Relaxed structures from a DFT study of the Σ83 (119)[1-10] symmetric tilt grain boundary in rock-salt TiN

They can include metastable forms and reference structures, such as a clean host or a free molecule. Learned potentials proposed many of the starting structures, and made any amorphous part.

One form of the boundary (102 N and 102 Ti atoms), relaxed in r2SCAN:
204
Lattice="5.9852 0 0 1.4963 13.632 0 0 0 25.8977" pbc="T T T"
N 0.747 0.742 0.046
N 3.741 0.744 0.047
Ti 2.244 2.221 0.344
Ti 5.238 2.219 0.322
N 0.748 3.699 0.56
N 3.74 3.7 0.559
Ti 2.244 5.184 0.782
Ti 5.236 5.168 0.788
N 0.748 6.649 0.965
N 3.741 6.649 0.964
Ti 2.245 8.13 1.156
Ti 5.238 8.113 1.151
N 3.739 9.615 1.303
N 6.734 9.614 1.302
Ti 2.244 11.087 1.536
Ti 5.234 11.078 1.597
N 3.742 12.578 1.831
N 6.731 12.575 1.829
Ti 0.746 0.435 2.102
Ti 3.744 0.43 2.102
N 2.245 1.896 2.424
N 5.236 1.896 2.41
Ti 0.745 3.38 2.671
Ti 3.743 3.379 2.671
N 2.244 4.822 2.927
N 5.237 4.826 2.933
Ti 0.748 6.302 3.099
Ti 3.74 6.302 3.097
N 2.243 7.784 3.228
N 5.237 7.789 3.224
Ti 3.677 9.313 3.388
Ti 6.795 9.315 3.386
N 2.244 10.813 3.617
N 5.236 10.805 3.582
Ti 3.693 12.307 3.807
Ti 6.779 12.311 3.804
N 3.739 0.067 4.247
N 0.749 0.061 4.264
Ti 2.249 1.546 4.385
Ti 5.233 1.541 4.382
N 0.747 2.977 4.844
N 3.741 2.974 4.846
Ti 5.237 4.431 5.013
Ti 2.243 4.486 5.027
N 0.761 5.954 5.279
N 3.727 5.954 5.278
Ti 5.236 7.371 5.303
Ti 2.244 7.551 5.32
N 3.772 8.944 5.386
N 6.7 8.944 5.385
Ti 5.236 10.205 5.456
N 5.238 10.407 7.262
N 2.244 7.465 7.421
N 5.237 7.466 7.434
Ti 3.765 8.91 7.382
Ti 6.709 8.909 7.381
Ti 0.754 5.946 7.477
Ti 3.733 5.945 7.481
N 2.244 4.443 7.608
N 5.237 4.441 7.602
Ti 0.748 2.989 8.06
Ti 3.739 2.981 8.064
N 2.244 1.514 8.188
N 5.237 1.517 8.206
Ti 0.75 0.094 8.659
Ti 3.739 0.073 8.668
N 3.72 12.263 8.842
N 6.753 12.261 8.838
Ti 5.236 10.829 9.102
Ti 2.243 10.868 9.152
N 3.736 9.297 9.37
N 6.738 9.299 9.37
Ti 2.244 7.78 9.516
Ti 5.238 7.773 9.56
N 0.75 6.294 9.652
N 3.739 6.294 9.652
Ti 5.236 4.842 9.836
Ti 2.243 4.845 9.863
N 0.749 3.354 10.053
N 3.74 3.358 10.053
Ti 2.248 1.899 10.334
Ti 5.234 1.905 10.366
N 0.748 0.414 10.624
N 3.741 0.42 10.626
Ti 3.753 12.564 10.947
Ti 6.72 12.566 10.935
N 2.244 11.089 11.178
N 5.237 11.102 11.218
Ti 3.743 9.601 11.38
Ti 6.731 9.598 11.382
N 2.245 8.128 11.628
N 5.236 8.124 11.637
Ti 0.752 6.645 11.788
Ti 3.737 6.643 11.787
N 2.245 5.172 11.972
N 5.237 5.17 11.972
Ti 0.752 3.695 12.168
Ti 3.738 3.687 12.162
N 2.244 2.216 12.433
N 5.238 2.214 12.427
Ti 0.755 0.742 12.704
Ti 3.734 0.731 12.694
N 3.74 12.888 12.995
N 6.734 12.89 12.995
Ti 2.244 11.412 13.271
Ti 5.238 11.411 13.293
N 3.741 9.932 13.508
N 6.733 9.933 13.509
Ti 5.237 8.448 13.731
Ti 2.246 8.464 13.737
N 3.741 6.983 13.913
N 6.734 6.983 13.913
Ti 2.244 5.519 14.1
Ti 5.236 5.502 14.105
N 0.747 4.018 14.251
N 3.742 4.017 14.251
Ti 5.238 2.545 14.485
Ti 2.247 2.554 14.546
N 0.751 1.057 14.778
N 3.739 1.054 14.78
Ti 3.738 13.202 15.051
Ti 6.736 13.197 15.051
N 2.246 11.736 15.359
N 5.236 11.736 15.373
Ti 3.739 10.253 15.62
Ti 6.737 10.252 15.62
N 2.245 8.806 15.882
N 5.238 8.81 15.876
Ti 3.742 7.33 16.046
Ti 6.734 7.33 16.048
N 2.245 5.842 16.173
N 5.238 5.848 16.177
Ti 0.686 4.317 16.335
Ti 3.805 4.319 16.336
N 2.245 2.826 16.531
N 5.237 2.819 16.566
Ti 0.703 1.321 16.752
Ti 3.789 1.325 16.756
N 3.742 13.565 17.196
N 6.732 13.571 17.213
Ti 2.249 12.091 17.33
Ti 5.233 12.086 17.333
N 3.741 10.658 17.795
N 6.734 10.655 17.793
Ti 5.239 9.146 17.976
Ti 2.244 9.201 17.962
N 3.754 7.678 18.227
N 6.721 7.678 18.227
N 0.781 4.688 18.334
N 3.71 4.688 18.335
Ti 5.238 6.081 18.269
Ti 2.245 6.261 18.252
Ti 2.246 3.427 18.405
N 2.244 3.225 20.211
Ti 0.773 4.723 20.33
Ti 3.716 4.722 20.331
N 2.245 6.166 20.383
N 5.238 6.167 20.369
Ti 3.748 7.687 20.43
Ti 6.727 7.686 20.426
N 2.245 9.191 20.551
N 5.238 9.189 20.557
Ti 6.733 10.643 21.008
Ti 3.742 10.651 21.013
N 5.238 12.118 21.137
N 2.244 12.115 21.155
Ti 6.731 13.538 21.608
Ti 3.743 13.559 21.617
N 0.728 1.371 21.787
N 3.761 1.369 21.791
Ti 2.245 2.803 22.051
Ti 5.238 2.764 22.101
N 0.743 4.333 22.319
N 3.746 4.335 22.318
Ti 2.244 5.859 22.509
Ti 5.237 5.852 22.465
N 3.743 7.338 22.601
N 6.732 7.338 22.601
Ti 2.245 8.79 22.785
Ti 5.239 8.787 22.812
N 3.742 10.274 23.002
N 6.732 10.278 23.002
Ti 2.247 11.727 23.315
Ti 5.233 11.733 23.283
N 3.741 13.212 23.575
N 6.734 13.218 23.573
Ti 0.762 1.066 23.884
Ti 3.729 1.068 23.896
N 5.238 2.543 24.127
N 2.244 2.53 24.167
Ti 0.751 4.034 24.33
Ti 3.738 4.031 24.329
N 2.245 5.508 24.586
N 5.237 5.504 24.577
Ti 3.744 6.989 24.735
Ti 6.73 6.987 24.737
N 2.245 8.462 24.921
N 5.236 8.46 24.921
Ti 3.744 9.945 25.111
Ti 6.73 9.937 25.117
N 2.244 11.418 25.376
N 5.238 11.416 25.382
Ti 3.747 12.901 25.642
Ti 6.727 12.89 25.653

One form of the boundary (50 N and 50 Ti atoms), relaxed in r2SCAN:
100
Lattice="2.9926 0 0 1.4963 13.632 0 0 0 25.3436" pbc="T T T"
N 3.741 12.884 0.201
Ti 0.748 0.719 0.496
N 2.244 2.202 0.777
Ti 0.748 3.678 1.023
N 2.244 5.154 1.213
Ti 0.748 6.629 1.374
N 2.244 8.133 1.526
Ti 3.741 9.621 1.788
N 2.244 11.095 2.007
Ti 3.741 12.566 2.274
N 0.748 0.409 2.583
Ti 2.244 1.888 2.86
N 0.748 3.34 3.157
Ti 2.244 4.824 3.336
N 0.748 6.297 3.478
Ti 2.244 7.799 3.583
N 3.741 9.317 3.771
Ti 2.244 10.853 4.064
N 3.741 12.232 4.43
Ti 0.748 0.071 4.556
N 2.244 1.507 5.026
Ti 0.748 2.972 5.189
N 2.244 4.457 5.56
Ti 0.748 5.98 5.606
N 2.244 7.499 5.645
Ti 3.741 8.881 5.754
N 3.741 8.924 7.612
N 0.748 5.977 7.732
Ti 2.244 7.501 7.727
Ti 2.244 4.453 7.836
N 0.748 2.961 8.017
Ti 2.244 1.524 8.499
N 0.748 0.045 8.637
Ti 3.741 12.26 9.098
N 2.244 10.821 9.295
Ti 3.741 9.379 9.467
N 2.244 7.826 9.734
Ti 0.748 6.296 9.855
N 2.244 4.817 9.99
Ti 0.748 3.375 10.225
N 2.244 1.886 10.474
Ti 0.748 0.426 10.787
N 3.741 12.583 11.071
Ti 2.244 11.098 11.371
N 3.741 9.639 11.607
Ti 2.244 8.141 11.756
N 0.748 6.657 11.954
Ti 2.244 5.178 12.126
N 0.748 3.692 12.332
Ti 2.244 2.211 12.558
N 0.748 0.748 12.873
Ti 3.741 12.913 13.168
N 2.244 11.43 13.449
Ti 3.741 9.954 13.695
N 2.244 8.478 13.885
Ti 3.741 7.003 14.046
N 2.244 5.499 14.198
Ti 0.748 4.011 14.46
N 2.244 2.537 14.679
Ti 0.748 1.066 14.946
N 3.741 13.223 15.255
Ti 2.244 11.744 15.532
N 3.741 10.292 15.828
Ti 2.244 8.808 16.008
N 3.741 7.335 16.15
Ti 2.244 5.833 16.255
N 0.748 4.315 16.443
Ti 2.244 2.779 16.735
N 0.748 1.4 17.102
Ti 3.741 13.561 17.228
N 2.244 12.125 17.698
Ti 3.741 10.66 17.861
N 2.244 9.174 18.231
N 2.244 6.133 18.317
Ti 3.741 7.652 18.278
Ti 0.748 4.751 18.426
N 0.748 4.708 20.284
Ti 2.244 6.131 20.399
N 3.741 7.655 20.404
Ti 2.244 9.179 20.508
N 3.741 10.671 20.689
Ti 2.244 12.108 21.17
N 3.741 13.587 21.309
Ti 0.748 1.372 21.77
N 2.244 2.811 21.967
Ti 0.748 4.253 22.138
N 2.244 5.806 22.405
Ti 3.741 7.336 22.526
N 2.244 8.815 22.662
Ti 3.741 10.257 22.897
N 2.244 11.746 23.146
Ti 3.741 13.206 23.459
N 0.748 1.049 23.743
Ti 2.244 2.534 24.043
N 0.748 3.993 24.279
Ti 2.244 5.491 24.428
N 3.741 6.975 24.626
Ti 2.244 8.454 24.798
N 3.741 9.94 25.004
Ti 2.244 11.421 25.23

One form of the boundary (52 N and 52 Ti atoms), relaxed in r2SCAN:
104
Lattice="2.9926 0 0 1.4963 13.632 0 0 0 25.7017" pbc="T T T"
Ti 1.496 9.134 0.225
N 2.993 10.613 0.453
Ti 1.496 12.089 0.69
N 2.993 13.569 0.887
Ti 2.993 1.419 1.077
N 1.496 2.908 1.257
Ti 2.993 4.384 1.515
N 1.496 5.857 1.751
Ti 2.993 7.323 1.969
N 1.496 8.811 2.289
Ti 2.993 10.296 2.548
N 1.496 11.736 2.821
Ti 2.993 13.217 3.008
N 2.993 1.075 3.144
Ti 1.496 2.552 3.368
N 2.993 4.075 3.579
Ti 1.496 5.638 3.915
N 2.993 7.051 4.074
Ti 1.496 8.489 4.247
N 2.993 9.888 4.73
Ti 1.496 11.331 4.909
Ti 2.993 0.719 5.202
N 2.993 12.837 5.15
N 1.496 2.258 5.35
Ti 2.993 3.901 5.613
N 1.496 5.074 5.766
N 2.993 0.558 7.299
Ti 1.496 1.932 7.279
Ti 2.993 12.697 7.317
N 1.496 11.187 7.423
Ti 2.993 9.72 7.87
N 1.496 8.248 8.005
Ti 2.993 6.781 8.424
N 1.496 5.331 8.649
Ti 2.993 3.933 8.929
N 1.496 2.391 9.206
Ti 2.993 0.858 9.404
N 2.993 13.005 9.501
Ti 1.496 11.555 9.684
N 2.993 10.071 9.874
Ti 1.496 8.62 10.157
N 2.993 7.132 10.401
Ti 1.496 5.654 10.731
N 2.993 4.175 10.977
Ti 1.496 2.686 11.196
N 2.993 1.21 11.465
Ti 2.993 13.352 11.633
N 1.496 11.878 11.807
Ti 2.993 10.4 12
N 1.496 8.927 12.265
Ti 2.993 7.454 12.496
N 1.496 5.978 12.778
Ti 2.993 4.498 13.076
N 1.496 3.019 13.304
Ti 2.993 1.543 13.541
N 1.496 0.063 13.738
Ti 1.496 12.213 13.928
N 2.993 10.724 14.108
Ti 1.496 9.248 14.366
N 2.993 7.775 14.602
Ti 1.496 6.309 14.82
N 2.993 4.821 15.14
Ti 1.496 3.336 15.399
N 2.993 1.896 15.672
Ti 1.496 0.415 15.859
N 1.496 12.557 15.995
Ti 2.993 11.08 16.219
N 1.496 9.557 16.43
Ti 2.993 7.994 16.766
N 1.496 6.581 16.925
Ti 2.993 5.142 17.098
N 1.496 3.744 17.581
Ti 2.993 2.3 17.76
N 1.496 0.795 18.001
Ti 1.496 12.913 18.053
N 2.993 11.374 18.201
Ti 1.496 9.731 18.464
N 2.993 8.558 18.617
Ti 2.993 11.7 20.129
Ti 1.496 0.935 20.168
N 1.496 13.074 20.15
N 2.993 2.445 20.274
Ti 1.496 3.912 20.721
N 2.993 5.384 20.856
Ti 1.496 6.851 21.275
N 2.993 8.301 21.5
Ti 1.496 9.698 21.779
N 2.993 11.241 22.057
Ti 1.496 12.774 22.255
N 1.496 0.627 22.352
Ti 2.993 2.077 22.535
N 1.496 3.561 22.725
Ti 2.993 5.012 23.008
N 1.496 6.5 23.251
Ti 2.993 7.978 23.582
N 1.496 9.457 23.828
Ti 2.993 10.945 24.047
N 1.496 12.422 24.316
Ti 1.496 0.28 24.483
N 2.993 1.754 24.657
Ti 1.496 3.232 24.85
N 2.993 4.705 25.115
Ti 1.496 6.178 25.347
N 2.993 7.654 25.629

One form of the boundary (52 N and 52 Ti atoms), relaxed in r2SCAN:
104
Lattice="2.9926 0 0 1.4963 13.632 0 0 0 26.2543" pbc="T T T"
N 3.741 12.901 0.22
Ti 0.748 0.753 0.528
N 2.244 2.229 0.766
Ti 0.748 3.705 1.048
N 2.244 5.186 1.243
Ti 0.748 6.659 1.442
N 2.244 8.134 1.61
Ti 3.741 9.603 1.849
N 2.244 11.104 2.021
Ti 3.741 12.57 2.265
N 0.748 0.425 2.586
Ti 2.244 1.91 2.847
N 0.748 3.369 3.146
Ti 2.244 4.863 3.356
N 0.748 6.3 3.594
Ti 2.244 7.771 3.733
N 3.741 9.295 3.867
Ti 2.244 10.848 4.15
N 3.741 12.29 4.342
Ti 0.748 0.102 4.541
N 2.244 1.529 4.998
Ti 0.748 3.01 5.119
N 2.244 4.447 5.573
Ti 0.748 5.931 5.769
N 2.244 7.444 5.866
Ti 3.741 8.962 5.872
N 2.244 10.384 5.996
Ti 2.244 10.333 7.849
Ti 2.244 7.445 8.003
N 3.741 8.955 7.962
N 0.748 5.933 8.059
Ti 2.244 4.458 8.438
N 0.748 2.994 8.58
Ti 2.244 1.557 9.032
N 0.748 0.077 9.15
Ti 3.741 12.324 9.514
N 2.244 10.783 9.818
Ti 3.741 9.264 10.023
N 2.244 7.771 10.145
Ti 0.748 6.303 10.297
N 2.244 4.824 10.477
Ti 0.748 3.378 10.749
N 2.244 1.889 10.988
Ti 0.748 0.413 11.312
N 3.741 12.563 11.552
Ti 2.244 11.083 11.793
N 3.741 9.598 12.087
Ti 2.244 8.1 12.259
N 0.748 6.637 12.437
Ti 2.244 5.169 12.616
N 0.748 3.694 12.856
Ti 2.244 2.209 13.063
N 0.748 0.731 13.348
Ti 3.741 12.879 13.655
N 2.244 11.403 13.893
Ti 3.741 9.927 14.175
N 2.244 8.446 14.37
Ti 3.741 6.973 14.569
N 2.244 5.498 14.738
Ti 0.748 4.029 14.976
N 2.244 2.528 15.148
Ti 0.748 1.062 15.392
N 3.741 13.207 15.713
Ti 2.244 11.722 15.974
N 3.741 10.263 16.273
Ti 2.244 8.769 16.483
N 3.741 7.332 16.721
Ti 2.244 5.861 16.861
N 0.748 4.337 16.994
Ti 2.244 2.784 17.278
N 0.748 1.342 17.469
Ti 3.741 13.529 17.668
N 2.244 12.103 18.125
Ti 3.741 10.622 18.246
N 2.244 9.185 18.701
Ti 3.741 7.701 18.896
Ti 0.748 4.67 18.999
N 2.244 6.188 18.994
N 2.244 3.248 19.123
Ti 2.244 3.299 20.976
N 0.748 4.677 21.089
Ti 2.244 6.187 21.13
N 3.741 7.699 21.186
Ti 2.244 9.174 21.565
N 3.741 10.638 21.707
Ti 2.244 12.075 22.159
N 3.741 13.555 22.277
Ti 0.748 1.308 22.641
N 2.244 2.849 22.946
Ti 0.748 4.368 23.15
N 2.244 5.861 23.273
Ti 3.741 7.329 23.424
N 2.244 8.808 23.604
Ti 3.741 10.254 23.876
N 2.244 11.743 24.115
Ti 3.741 13.219 24.44
N 0.748 1.069 24.679
Ti 2.244 2.549 24.92
N 0.748 4.034 25.214
Ti 2.244 5.532 25.386
N 3.741 6.995 25.564
Ti 2.244 8.463 25.743
N 3.741 9.938 25.983
Ti 2.244 11.423 26.19

One form of the boundary (54 N and 54 Ti atoms), relaxed in r2SCAN:
108
Lattice="2.9926 0 0 1.4963 13.632 0 0 0 26.7512" pbc="T T T"
Ti 3.741 12.689 0.026
N 0.748 0.527 0.271
Ti 2.244 1.994 0.456
N 0.748 3.486 0.749
Ti 2.244 4.972 0.967
N 0.748 6.413 1.256
Ti 2.244 7.893 1.463
N 3.741 9.371 1.63
Ti 2.244 10.844 1.871
N 3.741 12.367 2.09
Ti 0.748 0.316 2.42
N 2.244 1.734 2.568
Ti 0.748 3.174 2.702
N 2.244 4.58 3.149
Ti 0.748 6.023 3.296
N 2.244 7.489 3.633
Ti 3.741 8.996 3.685
N 2.244 10.544 3.852
Ti 3.741 12.195 4.117
N 2.244 13.366 4.269
N 3.741 8.833 5.796
Ti 2.244 10.209 5.777
Ti 2.244 7.341 5.878
N 0.748 5.836 6.002
Ti 2.244 4.389 6.463
N 0.748 2.917 6.579
Ti 2.244 1.456 6.983
N 0.748 0.001 7.18
Ti 3.741 12.229 7.442
N 2.244 10.677 7.704
Ti 3.741 9.145 7.904
N 2.244 7.66 8.028
Ti 0.748 6.216 8.246
N 2.244 4.732 8.449
Ti 0.748 3.279 8.737
N 2.244 1.791 8.959
Ti 0.748 0.312 9.271
N 3.741 12.463 9.474
Ti 2.244 10.974 9.703
N 3.741 9.489 9.969
Ti 2.244 7.998 10.142
N 0.748 6.537 10.38
Ti 2.244 5.058 10.558
N 0.748 3.593 10.841
Ti 2.244 2.115 11.056
N 0.748 0.636 11.335
Ti 3.741 12.783 11.561
N 2.244 11.3 11.779
Ti 3.741 9.817 12.054
N 2.244 8.335 12.243
Ti 3.741 6.874 12.517
N 2.244 5.396 12.698
Ti 0.748 3.927 12.941
N 2.244 2.434 13.146
Ti 0.748 0.943 13.401
N 3.741 13.105 13.647
Ti 2.244 11.638 13.832
N 3.741 10.146 14.125
Ti 2.244 8.659 14.342
N 3.741 7.218 14.632
Ti 2.244 5.739 14.838
N 0.748 4.261 15.006
Ti 2.244 2.788 15.247
N 0.748 1.265 15.466
Ti 3.741 13.316 15.795
N 2.244 11.898 15.944
Ti 3.741 10.457 16.077
N 2.244 9.052 16.524
Ti 3.741 7.609 16.671
N 2.244 6.143 17.008
Ti 0.748 4.636 17.06
N 2.244 3.088 17.227
Ti 0.748 1.437 17.492
N 2.244 0.266 17.645
Ti 2.244 3.423 19.153
N 0.748 4.799 19.172
Ti 2.244 6.291 19.254
N 3.741 7.796 19.378
Ti 2.244 9.243 19.838
N 3.741 10.715 19.954
Ti 2.244 12.176 20.359
N 2.244 -0.001 20.556
Ti 0.748 1.403 20.817
N 2.244 2.955 21.08
Ti 0.748 4.487 21.279
N 2.244 5.972 21.403
Ti 3.741 7.416 21.622
N 2.244 8.9 21.825
Ti 3.741 10.353 22.113
N 2.244 11.841 22.334
Ti 3.741 13.32 22.646
N 0.748 1.169 22.85
Ti 2.244 2.658 23.078
N 0.748 4.143 23.344
Ti 2.244 5.634 23.517
N 3.741 7.095 23.756
Ti 2.244 8.574 23.934
N 3.741 10.039 24.217
Ti 2.244 11.517 24.431
N 3.741 12.996 24.711
Ti 0.748 0.849 24.937
N 2.244 2.332 25.154
Ti 0.748 3.815 25.43
N 2.244 5.297 25.619
Ti 0.748 6.758 25.893
N 2.244 8.236 26.074
Ti 3.741 9.705 26.317
N 2.244 11.198 26.522

The cleaved cell (50 N and 50 Ti atoms, net moment 1 μB), relaxed in r2SCAN:
100
Lattice="2.9926 0 0 1.4963 13.632 0 0 0 38.3436" pbc="T T F"
N 3.741 8.675 7.237
Ti 2.245 7.477 7.478
N 0.749 5.902 7.58
N 0.749 3.019 8.008
Ti 2.245 4.507 7.955
Ti 2.245 1.578 8.412
N 0.749 0.11 8.477
Ti 3.741 12.319 8.882
Ti 3.741 9.41 9.006
N 2.245 10.844 8.972
N 2.245 7.842 9.418
Ti 0.749 6.33 9.723
N 2.245 4.851 9.897
Ti 0.749 3.385 10.155
N 2.245 1.9 10.374
Ti 0.749 0.426 10.634
N 3.741 12.586 10.866
Ti 2.245 11.099 11.11
N 3.741 9.648 11.306
Ti 2.245 8.187 11.503
N 0.749 6.708 11.78
Ti 2.245 5.212 11.957
N 0.749 3.721 12.226
Ti 2.245 2.225 12.442
N 0.749 0.758 12.715
Ti 3.741 12.914 12.955
N 2.245 11.434 13.209
Ti 3.741 9.973 13.472
N 2.245 8.503 13.647
Ti 3.741 7.042 13.849
N 2.245 5.535 14.041
Ti 0.749 4.042 14.32
N 2.245 2.559 14.539
Ti 0.749 1.075 14.785
N 3.741 13.235 15.056
Ti 2.245 11.757 15.314
N 3.741 10.304 15.592
Ti 2.245 8.824 15.788
N 3.741 7.365 15.965
Ti 2.245 5.87 16.101
N 0.749 4.347 16.295
Ti 2.245 2.797 16.583
N 0.749 1.408 16.938
Ti 3.741 13.568 17.038
N 2.245 12.126 17.479
Ti 3.741 10.659 17.605
N 2.245 9.205 18.036
Ti 3.741 7.701 18.095
N 2.245 6.18 18.163
Ti 0.749 4.8 18.269
N 0.749 4.737 20.126
Ti 2.245 6.162 20.257
N 3.741 7.682 20.264
Ti 2.245 9.183 20.482
N 3.741 10.657 20.635
Ti 2.245 12.084 21.092
N 3.741 13.56 21.198
Ti 0.749 1.35 21.631
N 2.245 2.801 21.801
Ti 0.749 4.246 21.968
N 2.245 5.81 22.258
Ti 3.741 7.33 22.41
N 2.245 8.809 22.572
Ti 3.741 10.253 22.826
N 2.245 11.729 23.076
Ti 3.741 13.192 23.349
N 0.749 1.037 23.606
Ti 2.245 2.52 23.878
N 0.749 3.99 24.105
Ti 2.245 5.493 24.275
N 3.741 6.975 24.521
Ti 2.245 8.462 24.692
N 3.741 9.922 24.961
Ti 2.245 11.395 25.175
N 3.741 12.86 25.445
Ti 0.749 0.697 25.687
N 2.245 2.189 25.938
Ti 0.749 3.671 26.184
N 2.245 5.165 26.364
Ti 0.749 6.641 26.631
N 2.245 8.129 26.805
Ti 3.741 9.589 27.134
N 2.245 11.069 27.314
Ti 3.741 12.543 27.534
N 0.749 0.388 27.777
Ti 2.245 1.864 27.997
N 0.749 3.333 28.26
Ti 2.245 4.809 28.431
N 0.749 6.286 28.692
Ti 2.245 7.799 28.892
N 3.741 9.28 29.206
Ti 2.245 10.86 29.375
N 3.741 12.254 29.699
Ti 0.749 0.09 29.757
N 2.245 1.542 30.151
Ti 0.749 3.028 30.216
N 2.245 4.451 30.602
Ti 0.749 5.918 30.637
N 2.245 7.382 31.067
Ti 3.741 8.704 31.106
